Relaxed structures from a DFT study of HCO adsorbed on Co(0001)

They can include metastable forms and reference structures, such as a clean host or a free molecule. Learned potentials proposed many of the starting structures, and made any amorphous part.

A slab (CCo64HO, net moment 103.3 μB), relaxed in rev-vdW-DF2 with the first 32 atoms held:
67
Lattice="9.913 0 0 -4.9565 8.5849 0 0 0 22.5" pbc="T T F"
Co 0 1.431 6
Co 2.478 1.431 6
Co 4.957 1.431 6
Co 7.435 1.431 6
Co -1.239 3.577 6
Co 1.239 3.577 6
Co 3.717 3.577 6
Co 6.196 3.577 6
Co -2.478 5.723 6
Co 0 5.723 6
Co 2.478 5.723 6
Co 4.957 5.723 6
Co -3.717 7.87 6
Co -1.239 7.87 6
Co 1.239 7.87 6
Co 3.717 7.87 6
Co 1.239 0.715 8.001
Co 3.717 0.715 8.001
Co 6.196 0.715 8.001
Co 8.674 0.715 8.001
Co 0 2.862 8.001
Co 2.478 2.862 8.001
Co 4.957 2.862 8.001
Co 7.435 2.862 8.001
Co -1.239 5.008 8.001
Co 1.239 5.008 8.001
Co 3.717 5.008 8.001
Co 6.196 5.008 8.001
Co -2.478 7.154 8.001
Co 0 7.154 8.001
Co 2.478 7.154 8.001
Co 4.957 7.154 8.001
Co 0.01 1.426 10.036
Co 4.966 1.432 10.046
Co 7.444 1.425 10.033
Co -1.229 3.57 10.033
Co 1.257 3.573 10.047
Co -2.473 5.712 10.044
Co 0.002 5.714 10.042
Co 2.476 5.714 10.017
Co 4.966 5.716 10.031
Co -3.706 7.867 10.028
Co -1.233 7.861 10.035
Co 1.245 7.864 10.033
Co 3.724 7.863 10.031
Co 2.486 1.44 10.051
Co 3.725 3.573 10.073
Co 6.196 3.565 10.054
Co 1.239 0.703 11.97
Co 3.733 0.666 11.958
Co 6.216 0.701 11.972
Co 8.68 0.712 11.972
Co 7.448 2.849 11.974
Co 0.009 2.855 11.972
Co -1.234 4.991 11.981
Co 1.244 5.017 11.976
Co 6.207 5.01 11.985
Co 3.724 5.074 12.014
Co -2.479 7.141 11.975
Co 0.014 7.142 11.978
Co 2.491 7.148 11.97
Co 4.967 7.163 11.964
Co 2.457 2.839 12.062
Co 4.994 2.845 12.082
C 4.221 4.111 13.521
O 3.655 2.923 13.671
H 4.726 4.497 14.427

A slab (CCo64HO, net moment 103.3 μB), relaxed in rev-vdW-DF2 with the first 32 atoms held:
67
Lattice="9.913 0 0 -4.9565 8.5849 0 0 0 22.5" pbc="T T F"
Co 0 1.431 6
Co 2.478 1.431 6
Co 4.957 1.431 6
Co 7.435 1.431 6
Co -1.239 3.577 6
Co 1.239 3.577 6
Co 3.717 3.577 6
Co 6.196 3.577 6
Co -2.478 5.723 6
Co 0 5.723 6
Co 2.478 5.723 6
Co 4.957 5.723 6
Co -3.717 7.87 6
Co -1.239 7.87 6
Co 1.239 7.87 6
Co 3.717 7.87 6
Co 1.239 0.715 8.001
Co 3.717 0.715 8.001
Co 6.196 0.715 8.001
Co 8.674 0.715 8.001
Co 0 2.862 8.001
Co 2.478 2.862 8.001
Co 4.957 2.862 8.001
Co 7.435 2.862 8.001
Co -1.239 5.008 8.001
Co 1.239 5.008 8.001
Co 3.717 5.008 8.001
Co 6.196 5.008 8.001
Co -2.478 7.154 8.001
Co 0 7.154 8.001
Co 2.478 7.154 8.001
Co 4.957 7.154 8.001
Co 0.007 1.428 10.034
Co 2.485 1.437 10.017
Co 7.438 1.422 10.047
Co -1.229 3.576 10.035
Co 1.248 3.58 10.042
Co 3.729 3.563 10.046
Co -2.471 5.714 10.028
Co 0.012 5.724 10.044
Co 2.489 5.719 10.033
Co 4.966 5.717 10.036
Co -3.708 7.867 10.031
Co -1.229 7.865 10.03
Co 3.727 7.865 10.033
Co 4.963 1.426 10.074
Co 6.191 3.566 10.051
Co 1.25 7.876 10.054
Co 1.25 0.708 11.97
Co 3.663 0.676 12.015
Co 8.696 0.705 11.973
Co 0.017 2.856 11.978
Co 2.472 2.853 11.976
Co 7.485 2.873 11.958
Co -1.229 5.015 11.975
Co 1.256 5.013 11.981
Co 3.727 5.003 11.971
Co 6.206 5.014 11.97
Co -2.482 7.141 11.964
Co 0.003 7.144 11.985
Co 2.495 7.15 11.975
Co 4.961 7.151 11.972
Co 6.227 0.693 12.083
Co 4.965 2.893 12.062
C 4.745 0.726 13.522
O 5.488 1.812 13.669
H 4.663 0.1 14.43

A slab (CCo64HO, net moment 104 μB), relaxed in rev-vdW-DF2 with the first 32 atoms held:
67
Lattice="9.913 0 0 -4.9565 8.5849 0 0 0 22.5" pbc="T T F"
Co 0 1.431 6
Co 2.478 1.431 6
Co 4.957 1.431 6
Co 7.435 1.431 6
Co -1.239 3.577 6
Co 1.239 3.577 6
Co 3.717 3.577 6
Co 6.196 3.577 6
Co -2.478 5.723 6
Co 0 5.723 6
Co 2.478 5.723 6
Co 4.957 5.723 6
Co -3.717 7.87 6
Co -1.239 7.87 6
Co 1.239 7.87 6
Co 3.717 7.87 6
Co 1.239 0.715 8.001
Co 3.717 0.715 8.001
Co 6.196 0.715 8.001
Co 8.674 0.715 8.001
Co 0 2.862 8.001
Co 2.478 2.862 8.001
Co 4.957 2.862 8.001
Co 7.435 2.862 8.001
Co -1.239 5.008 8.001
Co 1.239 5.008 8.001
Co 3.717 5.008 8.001
Co 6.196 5.008 8.001
Co -2.478 7.154 8.001
Co 0 7.154 8.001
Co 2.478 7.154 8.001
Co 4.957 7.154 8.001
Co 4.954 1.422 10.048
Co 7.439 1.425 10.026
Co -1.222 3.567 10.037
Co 3.727 3.57 10.037
Co 6.212 3.571 10.034
Co -2.465 5.712 10.034
Co 0.007 5.722 10.026
Co 2.488 5.721 10.03
Co 4.968 5.717 10.027
Co -3.706 7.864 10.037
Co -1.233 7.876 10.048
Co 1.246 7.866 10.034
Co 3.724 7.863 10.03
Co 0.011 1.423 10.061
Co 2.482 1.429 10.064
Co 1.251 3.572 10.061
Co 3.727 0.71 12.025
Co 6.194 0.713 11.969
Co 8.648 0.697 11.973
Co 0.037 2.841 12.05
Co 4.998 2.874 11.963
Co 7.461 2.851 11.97
Co -1.217 4.99 11.97
Co 1.242 5.04 11.973
Co 3.727 5.018 11.969
Co 6.205 5.003 11.973
Co -2.468 7.112 11.963
Co 4.952 7.141 11.969
Co 0.001 7.157 11.969
Co 2.477 7.155 11.97
Co 1.174 0.636 12.054
Co 2.515 2.958 12.053
C 1.203 2.167 13.444
O 2.361 1.499 13.551
H 0.758 2.425 14.425

A slab (CCo64HO, net moment 103.3 μB), relaxed in rev-vdW-DF2 with the first 32 atoms held:
67
Lattice="9.913 0 0 -4.9565 8.5849 0 0 0 22.5" pbc="T T F"
Co 0 1.431 6
Co 2.478 1.431 6
Co 4.957 1.431 6
Co 7.435 1.431 6
Co -1.239 3.577 6
Co 1.239 3.577 6
Co 3.717 3.577 6
Co 6.196 3.577 6
Co -2.478 5.723 6
Co 0 5.723 6
Co 2.478 5.723 6
Co 4.957 5.723 6
Co -3.717 7.87 6
Co -1.239 7.87 6
Co 1.239 7.87 6
Co 3.717 7.87 6
Co 1.239 0.715 8.001
Co 3.717 0.715 8.001
Co 6.196 0.715 8.001
Co 8.674 0.715 8.001
Co 0 2.862 8.001
Co 2.478 2.862 8.001
Co 4.957 2.862 8.001
Co 7.435 2.862 8.001
Co -1.239 5.008 8.001
Co 1.239 5.008 8.001
Co 3.717 5.008 8.001
Co 6.196 5.008 8.001
Co -2.478 7.154 8.001
Co 0 7.154 8.001
Co 2.478 7.154 8.001
Co 4.957 7.154 8.001
Co 0.01 1.433 10.047
Co 2.487 1.425 10.033
Co 4.966 1.425 10.035
Co 3.727 3.57 10.033
Co 6.213 3.573 10.046
Co -2.481 5.714 10.018
Co 0.009 5.716 10.031
Co 2.484 5.712 10.043
Co 4.958 5.714 10.042
Co -3.712 7.864 10.034
Co -1.233 7.863 10.031
Co 1.25 7.867 10.028
Co 3.724 7.861 10.035
Co 7.442 1.44 10.051
Co -1.231 3.573 10.074
Co 1.239 3.565 10.054
Co 1.259 0.701 11.973
Co 3.723 0.712 11.972
Co 6.195 0.702 11.97
Co 8.689 0.666 11.957
Co 2.49 2.849 11.975
Co 4.965 2.855 11.971
Co 1.25 5.01 11.984
Co 3.722 4.99 11.981
Co 6.2 5.017 11.976
Co -1.232 5.073 12.015
Co -2.466 7.148 11.97
Co 2.477 7.141 11.975
Co 4.971 7.141 11.978
Co 0.01 7.163 11.964
Co 0.035 2.845 12.084
Co 7.411 2.838 12.061
C -0.744 4.108 13.524
O -1.308 2.92 13.67
H -0.246 4.494 14.432

A slab (CCo64HO, net moment 103.1 μB), relaxed in rev-vdW-DF2 with the first 32 atoms held:
67
Lattice="9.913 0 0 -4.9565 8.5849 0 0 0 22.5" pbc="T T F"
Co 0 1.431 6
Co 2.478 1.431 6
Co 4.957 1.431 6
Co 7.435 1.431 6
Co -1.239 3.577 6
Co 1.239 3.577 6
Co 3.717 3.577 6
Co 6.196 3.577 6
Co -2.478 5.723 6
Co 0 5.723 6
Co 2.478 5.723 6
Co 4.957 5.723 6
Co -3.717 7.87 6
Co -1.239 7.87 6
Co 1.239 7.87 6
Co 3.717 7.87 6
Co 1.239 0.715 8.001
Co 3.717 0.715 8.001
Co 6.196 0.715 8.001
Co 8.674 0.715 8.001
Co 0 2.862 8.001
Co 2.478 2.862 8.001
Co 4.957 2.862 8.001
Co 7.435 2.862 8.001
Co -1.239 5.008 8.001
Co 1.239 5.008 8.001
Co 3.717 5.008 8.001
Co 6.196 5.008 8.001
Co -2.478 7.154 8.001
Co 0 7.154 8.001
Co 2.478 7.154 8.001
Co 4.957 7.154 8.001
Co 0.009 1.431 10.031
Co 4.955 1.419 10.05
Co 7.44 1.43 10.028
Co -1.225 3.576 10.044
Co 3.718 3.569 10.048
Co 6.207 3.575 10.035
Co -2.465 5.717 10.039
Co 0.009 5.721 10.032
Co 2.487 5.72 10.032
Co 4.964 5.718 10.032
Co -3.703 7.861 10.016
Co -1.235 7.874 10.043
Co 1.247 7.867 10.035
Co 3.727 7.865 10.031
Co 2.485 1.427 10.074
Co 1.256 3.569 10.055
Co 1.185 0.678 12.017
Co 6.216 0.711 11.97
Co 8.668 0.708 11.965
Co -0.005 2.862 11.984
Co 4.998 2.886 11.957
Co 7.451 2.86 11.975
Co -1.222 5.012 11.98
Co 1.249 5.016 11.975
Co 3.725 5.021 11.97
Co 6.203 5.018 11.977
Co -2.482 7.146 11.973
Co 0.007 7.157 11.97
Co 2.483 7.15 11.972
Co 4.962 7.158 11.969
Co 3.756 0.699 12.061
Co 2.474 2.895 12.085
C 1.78 1.584 13.522
O 3.091 1.685 13.673
H 1.193 1.812 14.431
